Relaxed structures: Fm-3m Ni(100) on Pnma MoO3(100)

5 cells of Ni(100) on 2 of MoO3(100), with [031] along [011]; the film is strained by +0.6% and −4.9% in the plane and +2.4% along its normal. The learned potential PET-MAD placed the film on the substrate, for up to three pairs of terminations. DFT then relaxed up to 6 Å on each side of the interface, with the rest of the substrate held and the rest of the film rigid, and the same atoms of each slab alone.

The strained slab of Fm-3m Ni(100) alone (Ni35), relaxed in r2SCAN+rVV10:
35
Lattice="3.6869 3.9015 0 -3.6869 3.9015 0 0 0 24" pbc="T T F"
Ni 0.909 1.883 6.711
Ni -1.303 2.663 6.711
Ni 1.646 4.224 6.711
Ni -0.566 5.004 6.711
Ni 0.171 7.345 6.711
Ni -0.566 1.103 8.434
Ni 2.384 2.663 8.434
Ni 0.172 3.444 8.434
Ni -2.041 4.224 8.434
Ni 0.909 5.785 8.434
Ni 0.909 1.883 10.222
Ni -1.303 2.663 10.223
Ni 1.646 4.224 10.222
Ni -0.566 5.004 10.222
Ni 0.172 7.345 10.222
Ni -0.566 1.103 12
Ni 2.384 2.663 12
Ni 0.172 3.444 12
Ni -2.041 4.224 12
Ni 0.909 5.785 12
Ni 0.909 1.883 13.776
Ni -1.303 2.663 13.776
Ni 1.646 4.224 13.776
Ni -0.566 5.004 13.776
Ni 0.171 7.345 13.776
Ni -0.566 1.103 15.552
Ni 2.384 2.663 15.552
Ni 0.172 3.444 15.552
Ni -2.041 4.224 15.552
Ni 0.909 5.785 15.552
Ni 0.909 1.883 17.328
Ni -1.303 2.663 17.328
Ni 1.646 4.224 17.328
Ni -0.566 5.004 17.328
Ni 0.171 7.345 17.328
